Relaxed structures: Fm-3m Ca(100) on I4/mmm NbPd3(001)

1 cell of Ca(100) on 1 of NbPd3(001), with [01-1] along [100]; the film is strained by −0.8% and −0.8% in the plane and +1.0% along its normal. The learned potential PET-MAD placed the film on the substrate, for up to three pairs of terminations. DFT then relaxed up to 6 Å on each side of the interface, with the rest of the substrate held and the rest of the film rigid, and the same atoms of each slab alone.

The interface (Ca5Nb3Pd9), relaxed in r2SCAN+rVV10:
17
Lattice="3.8963 0 0 0 3.8963 0 0 0 38.4" pbc="T T F"
Pd 3.894 0.004 7.559
Nb 1.949 1.952 7.618
Pd 1.949 0.001 9.533
Pd 0.002 1.949 9.534
Pd 1.949 1.95 11.536
Nb 3.892 0.002 11.573
Pd 1.946 0.002 13.55
Pd 3.894 1.95 13.55
Nb 1.946 1.951 15.546
Pd 3.893 0.002 15.582
Pd 1.945 0.003 17.479
Pd 3.893 1.951 17.479
Ca 1.944 1.956 19.627
Ca 3.891 0.011 22.551
Ca 1.942 1.96 25.318
Ca 3.888 0.009 28.108
Ca 1.941 1.952 30.824

The strained slab of Fm-3m Ca(100) alone (Ca5), relaxed in r2SCAN+rVV10:
5
Lattice="3.8963 0 0 0 3.8963 0 0 0 25.6" pbc="T T F"
Ca 1.942 1.956 7.295
Ca 3.891 0.01 10.013
Ca 1.943 1.964 12.798
Ca 3.888 0.012 15.589
Ca 1.941 1.956 18.305

The interface (Ca5Nb3Pd9), relaxed in r2SCAN+rVV10:
17
Lattice="3.8963 0 0 0 3.8963 0 0 0 38.4" pbc="T T F"
Pd 1.95 0.003 7.351
Pd 0.002 1.951 7.351
Nb 0.003 0.004 9.199
Pd 1.947 1.95 9.219
Pd 1.95 0.001 11.226
Pd 0.002 1.949 11.226
Pd 0.001 0.001 13.211
Nb 1.949 1.948 13.185
Pd 1.948 0.001 15.224
Pd 3.896 1.949 15.225
Nb 3.892 0.002 17.233
Pd 1.948 1.949 17.161
Ca 1.912 1.959 19.875
Ca 3.853 0.013 22.79
Ca 1.902 1.962 25.614
Ca 3.848 0.011 28.405
Ca 1.901 1.954 31.121
